Relaxed structures from a DFT study of atomic F adsorbed on Ru(0001) precovered with 3.9 C per nm²

They can include metastable forms and reference structures, such as a clean host or a free molecule. Learned potentials proposed many of the starting structures, and made any amorphous part.

A slab (C4FRu64), relaxed in rev-vdW-DF2 with the first 32 atoms held:
69
Lattice="10.8425 0 0 -5.4212 9.3898 0 0 0 22.5" pbc="T T F"
Ru 0 1.565 6
Ru 2.711 1.565 6
Ru 5.421 1.565 6
Ru 8.132 1.565 6
Ru -1.355 3.912 6
Ru 1.355 3.912 6
Ru 4.066 3.912 6
Ru 6.777 3.912 6
Ru -2.711 6.26 6
Ru 0 6.26 6
Ru 2.711 6.26 6
Ru 5.421 6.26 6
Ru -4.066 8.607 6
Ru -1.355 8.607 6
Ru 1.355 8.607 6
Ru 4.066 8.607 6
Ru 1.355 0.783 8.138
Ru 4.066 0.783 8.138
Ru 6.777 0.783 8.138
Ru 9.487 0.783 8.138
Ru 0 3.13 8.138
Ru 2.711 3.13 8.138
Ru 5.421 3.13 8.138
Ru 8.132 3.13 8.138
Ru -1.355 5.477 8.138
Ru 1.355 5.477 8.138
Ru 4.066 5.477 8.138
Ru 6.777 5.477 8.138
Ru -2.711 7.825 8.138
Ru 0 7.825 8.138
Ru 2.711 7.825 8.138
Ru 5.421 7.825 8.138
Ru 6.782 3.909 10.244
Ru -1.351 8.604 10.25
Ru 0.002 1.565 10.291
Ru 2.708 1.561 10.296
Ru 5.42 1.565 10.289
Ru 8.134 1.56 10.292
Ru -1.35 3.913 10.292
Ru 1.362 3.907 10.251
Ru 4.068 3.914 10.292
Ru -2.711 6.261 10.289
Ru -0.003 6.255 10.286
Ru 2.713 6.259 10.282
Ru 5.421 6.257 10.292
Ru -4.063 8.612 10.296
Ru 1.359 8.613 10.286
Ru 4.074 8.604 10.251
Ru 6.774 0.785 12.324
Ru -1.359 5.478 12.324
Ru 4.063 5.479 12.324
Ru 1.351 0.785 12.363
Ru 4.077 0.847 12.397
Ru 9.474 0.846 12.397
Ru -0.062 3.11 12.398
Ru 2.779 3.105 12.402
Ru 5.365 3.1 12.395
Ru 8.194 3.094 12.398
Ru 6.775 5.541 12.395
Ru 1.355 5.553 12.392
Ru -2.761 7.783 12.397
Ru 0.07 7.785 12.394
Ru 2.645 7.788 12.392
Ru 5.477 7.778 12.401
C 1.359 3.934 13.418
C 6.781 3.909 13.428
C -1.332 8.594 13.418
C 4.05 8.594 13.418
F 1.354 0.781 14.29

A slab (C4FRu64), relaxed in rev-vdW-DF2 with the first 32 atoms held:
69
Lattice="10.8425 0 0 -5.4212 9.3898 0 0 0 22.5" pbc="T T F"
Ru 0 1.565 6
Ru 2.711 1.565 6
Ru 5.421 1.565 6
Ru 8.132 1.565 6
Ru -1.355 3.912 6
Ru 1.355 3.912 6
Ru 4.066 3.912 6
Ru 6.777 3.912 6
Ru -2.711 6.26 6
Ru 0 6.26 6
Ru 2.711 6.26 6
Ru 5.421 6.26 6
Ru -4.066 8.607 6
Ru -1.355 8.607 6
Ru 1.355 8.607 6
Ru 4.066 8.607 6
Ru 1.355 0.783 8.138
Ru 4.066 0.783 8.138
Ru 6.777 0.783 8.138
Ru 9.487 0.783 8.138
Ru 0 3.13 8.138
Ru 2.711 3.13 8.138
Ru 5.421 3.13 8.138
Ru 8.132 3.13 8.138
Ru -1.355 5.477 8.138
Ru 1.355 5.477 8.138
Ru 4.066 5.477 8.138
Ru 6.777 5.477 8.138
Ru -2.711 7.825 8.138
Ru 0 7.825 8.138
Ru 2.711 7.825 8.138
Ru 5.421 7.825 8.138
Ru 5.42 1.564 10.249
Ru -2.711 6.261 10.249
Ru 0.001 1.564 10.279
Ru 2.723 1.566 10.283
Ru 8.135 1.559 10.278
Ru -1.348 3.913 10.278
Ru 1.352 3.919 10.275
Ru 4.07 3.905 10.28
Ru 6.78 3.911 10.279
Ru -0.002 6.245 10.27
Ru 2.716 6.257 10.28
Ru 5.429 6.26 10.28
Ru -4.061 8.596 10.283
Ru -1.354 8.607 10.303
Ru 1.367 8.616 10.27
Ru 4.059 8.607 10.274
Ru 1.402 0.755 12.327
Ru 8.176 3.105 12.329
Ru 4.126 5.443 12.326
Ru 0.048 7.797 12.311
Ru 4.003 0.753 12.408
Ru 6.819 0.78 12.387
Ru 9.483 0.856 12.4
Ru -0.066 3.096 12.4
Ru 2.761 3.105 12.395
Ru 5.42 3.206 12.404
Ru -1.332 5.442 12.387
Ru 6.71 5.441 12.404
Ru 1.347 5.535 12.405
Ru 2.656 7.803 12.406
Ru 5.468 7.793 12.395
Ru -2.717 7.894 12.408
C 5.427 1.571 13.429
C 1.359 3.862 13.426
C -2.713 6.252 13.429
C 4.112 8.629 13.426
F 1.228 7.119 14.044

A slab (C4FRu64), relaxed in rev-vdW-DF2 with the first 32 atoms held:
69
Lattice="10.8425 0 0 -5.4212 9.3898 0 0 0 22.5" pbc="T T F"
Ru 0 1.565 6
Ru 2.711 1.565 6
Ru 5.421 1.565 6
Ru 8.132 1.565 6
Ru -1.355 3.912 6
Ru 1.355 3.912 6
Ru 4.066 3.912 6
Ru 6.777 3.912 6
Ru -2.711 6.26 6
Ru 0 6.26 6
Ru 2.711 6.26 6
Ru 5.421 6.26 6
Ru -4.066 8.607 6
Ru -1.355 8.607 6
Ru 1.355 8.607 6
Ru 4.066 8.607 6
Ru 1.355 0.783 8.138
Ru 4.066 0.783 8.138
Ru 6.777 0.783 8.138
Ru 9.487 0.783 8.138
Ru 0 3.13 8.138
Ru 2.711 3.13 8.138
Ru 5.421 3.13 8.138
Ru 8.132 3.13 8.138
Ru -1.355 5.477 8.138
Ru 1.355 5.477 8.138
Ru 4.066 5.477 8.138
Ru 6.777 5.477 8.138
Ru -2.711 7.825 8.138
Ru 0 7.825 8.138
Ru 2.711 7.825 8.138
Ru 5.421 7.825 8.138
Ru 0.011 1.579 10.263
Ru 2.704 1.565 10.289
Ru 5.428 1.563 10.276
Ru 8.131 1.559 10.296
Ru -1.359 3.914 10.283
Ru 1.358 3.902 10.258
Ru 4.067 3.917 10.28
Ru 6.781 3.914 10.263
Ru -2.719 6.262 10.269
Ru 0.007 6.26 10.273
Ru 2.713 6.254 10.281
Ru 5.435 6.251 10.306
Ru -4.059 8.593 10.257
Ru -1.349 8.604 10.271
Ru 1.364 8.604 10.267
Ru 4.06 8.605 10.264
Ru 1.349 0.732 12.329
Ru 4.043 0.803 12.33
Ru 9.551 0.801 12.327
Ru 4.074 5.519 12.338
Ru 5.385 7.848 12.335
Ru 6.773 0.821 12.392
Ru -0.054 3.111 12.402
Ru 2.778 3.087 12.394
Ru 5.353 3.074 12.397
Ru 8.199 3.058 12.409
Ru -1.294 5.474 12.385
Ru 1.365 5.519 12.394
Ru -0.03 7.806 12.391
Ru 2.782 7.765 12.389
Ru -2.687 7.929 12.385
Ru 6.743 5.498 12.493
C 1.37 3.902 13.423
C -2.608 6.363 13.445
C 1.384 8.59 13.419
C 6.761 3.782 13.45
F 5.405 9.381 13.99

A slab (C4FRu64), relaxed in rev-vdW-DF2 with the first 32 atoms held:
69
Lattice="10.8425 0 0 -5.4212 9.3898 0 0 0 22.5" pbc="T T F"
Ru 0 1.565 6
Ru 2.711 1.565 6
Ru 5.421 1.565 6
Ru 8.132 1.565 6
Ru -1.355 3.912 6
Ru 1.355 3.912 6
Ru 4.066 3.912 6
Ru 6.777 3.912 6
Ru -2.711 6.26 6
Ru 0 6.26 6
Ru 2.711 6.26 6
Ru 5.421 6.26 6
Ru -4.066 8.607 6
Ru -1.355 8.607 6
Ru 1.355 8.607 6
Ru 4.066 8.607 6
Ru 1.355 0.783 8.138
Ru 4.066 0.783 8.138
Ru 6.777 0.783 8.138
Ru 9.487 0.783 8.138
Ru 0 3.13 8.138
Ru 2.711 3.13 8.138
Ru 5.421 3.13 8.138
Ru 8.132 3.13 8.138
Ru -1.355 5.477 8.138
Ru 1.355 5.477 8.138
Ru 4.066 5.477 8.138
Ru 6.777 5.477 8.138
Ru -2.711 7.825 8.138
Ru 0 7.825 8.138
Ru 2.711 7.825 8.138
Ru 5.421 7.825 8.138
Ru 0 1.562 10.278
Ru 2.716 1.562 10.281
Ru 5.432 1.561 10.255
Ru 8.124 1.573 10.285
Ru -1.344 3.915 10.262
Ru 1.352 3.918 10.283
Ru 4.065 3.91 10.279
Ru 6.783 3.903 10.278
Ru -2.712 6.256 10.273
Ru 0.005 6.258 10.28
Ru 2.72 6.259 10.255
Ru 5.413 6.27 10.28
Ru -4.05 8.605 10.264
Ru -1.358 8.613 10.281
Ru 1.351 8.602 10.296
Ru 4.071 8.6 10.283
Ru 9.449 0.76 12.321
Ru 2.671 3.106 12.328
Ru 6.734 5.452 12.318
Ru 4.021 0.774 12.391
Ru 6.85 0.756 12.404
Ru 1.357 0.859 12.395
Ru 0.071 3.089 12.398
Ru 8.087 3.105 12.397
Ru 5.426 3.21 12.396
Ru 1.322 5.447 12.39
Ru 4.143 5.437 12.399
Ru -1.362 5.528 12.389
Ru -2.665 7.789 12.392
Ru -0.039 7.803 12.361
Ru 5.373 7.803 12.397
Ru 2.726 7.894 12.401
C 5.432 1.585 13.414
C -1.343 3.904 13.419
C 2.737 6.251 13.413
C -4.064 8.616 13.418
F -0.08 7.773 14.295

A slab (C4FRu64), relaxed in rev-vdW-DF2 with the first 32 atoms held:
69
Lattice="10.8425 0 0 -5.4212 9.3898 0 0 0 22.5" pbc="T T F"
Ru 0 1.565 6
Ru 2.711 1.565 6
Ru 5.421 1.565 6
Ru 8.132 1.565 6
Ru -1.355 3.912 6
Ru 1.355 3.912 6
Ru 4.066 3.912 6
Ru 6.777 3.912 6
Ru -2.711 6.26 6
Ru 0 6.26 6
Ru 2.711 6.26 6
Ru 5.421 6.26 6
Ru -4.066 8.607 6
Ru -1.355 8.607 6
Ru 1.355 8.607 6
Ru 4.066 8.607 6
Ru 1.355 0.783 8.138
Ru 4.066 0.783 8.138
Ru 6.777 0.783 8.138
Ru 9.487 0.783 8.138
Ru 0 3.13 8.138
Ru 2.711 3.13 8.138
Ru 5.421 3.13 8.138
Ru 8.132 3.13 8.138
Ru -1.355 5.477 8.138
Ru 1.355 5.477 8.138
Ru 4.066 5.477 8.138
Ru 6.777 5.477 8.138
Ru -2.711 7.825 8.138
Ru 0 7.825 8.138
Ru 2.711 7.825 8.138
Ru 5.421 7.825 8.138
Ru 0.01 1.556 10.253
Ru 2.708 1.566 10.284
Ru 5.427 1.562 10.254
Ru 8.143 1.565 10.287
Ru -1.348 3.903 10.282
Ru 1.353 3.91 10.29
Ru 4.072 3.904 10.274
Ru 6.768 3.927 10.3
Ru -0.004 6.249 10.263
Ru 5.425 6.25 10.271
Ru -2.707 6.254 10.264
Ru 2.723 6.257 10.259
Ru -4.069 8.6 10.289
Ru -1.345 8.61 10.304
Ru 1.358 8.617 10.264
Ru 4.065 8.612 10.29
Ru 8.131 3.133 12.319
Ru 2.712 3.164 12.326
Ru 1.353 5.493 12.342
Ru 0.048 7.798 12.309
Ru 2.663 7.849 12.33
Ru 1.413 0.748 12.419
Ru 9.423 0.744 12.409
Ru 4.007 0.763 12.393
Ru 6.847 0.762 12.385
Ru 0.011 3.203 12.402
Ru 5.412 3.174 12.399
Ru -1.276 5.428 12.388
Ru 3.988 5.413 12.393
Ru -2.688 7.899 12.394
Ru 5.396 7.878 12.392
Ru 6.777 5.444 12.493
C -0.01 1.577 13.426
C 5.439 1.556 13.421
C -2.574 6.286 13.451
C 5.294 6.279 13.451
F 1.363 7.049 13.99

A slab (C4Ru64), relaxed in rev-vdW-DF2 with the first 32 atoms held:
68
Lattice="10.8425 0 0 -5.4212 9.3898 0 0 0 22.5" pbc="T T F"
Ru 0 1.565 6
Ru 2.711 1.565 6
Ru 5.421 1.565 6
Ru 8.132 1.565 6
Ru -1.355 3.912 6
Ru 1.355 3.912 6
Ru 4.066 3.912 6
Ru 6.777 3.912 6
Ru -2.711 6.26 6
Ru 0 6.26 6
Ru 2.711 6.26 6
Ru 5.421 6.26 6
Ru -4.066 8.607 6
Ru -1.355 8.607 6
Ru 1.355 8.607 6
Ru 4.066 8.607 6
Ru 1.355 0.783 8.138
Ru 4.066 0.783 8.138
Ru 6.777 0.783 8.138
Ru 9.487 0.783 8.138
Ru 0 3.13 8.138
Ru 2.711 3.13 8.138
Ru 5.421 3.13 8.138
Ru 8.132 3.13 8.138
Ru -1.355 5.477 8.138
Ru 1.355 5.477 8.138
Ru 4.066 5.477 8.138
Ru 6.777 5.477 8.138
Ru -2.711 7.825 8.138
Ru 0 7.825 8.138
Ru 2.711 7.825 8.138
Ru 5.421 7.825 8.138
Ru 5.42 1.565 10.248
Ru 1.354 3.913 10.248
Ru -2.712 6.26 10.248
Ru 4.065 8.608 10.248
Ru 0.001 1.564 10.284
Ru 2.72 1.565 10.284
Ru 8.136 1.556 10.284
Ru -1.346 3.913 10.284
Ru 4.07 3.904 10.283
Ru 6.778 3.912 10.283
Ru 0.004 6.251 10.284
Ru 2.712 6.259 10.283
Ru 5.431 6.26 10.283
Ru -4.062 8.599 10.284
Ru -1.354 8.607 10.284
Ru 1.365 8.608 10.284
Ru 1.401 0.756 12.328
Ru 8.178 3.103 12.328
Ru 4.112 5.451 12.328
Ru 0.046 7.798 12.328
Ru 4.002 0.749 12.405
Ru 6.82 0.757 12.394
Ru 9.484 0.854 12.404
Ru -0.064 3.097 12.404
Ru 2.754 3.105 12.394
Ru 5.418 3.202 12.404
Ru 6.713 5.444 12.404
Ru -1.312 5.452 12.394
Ru 1.353 5.55 12.404
Ru 2.646 7.791 12.405
Ru 5.464 7.8 12.394
Ru -2.713 7.897 12.405
C 5.421 1.565 13.425
C 1.356 3.913 13.425
C -2.711 6.26 13.426
C 4.066 8.607 13.426
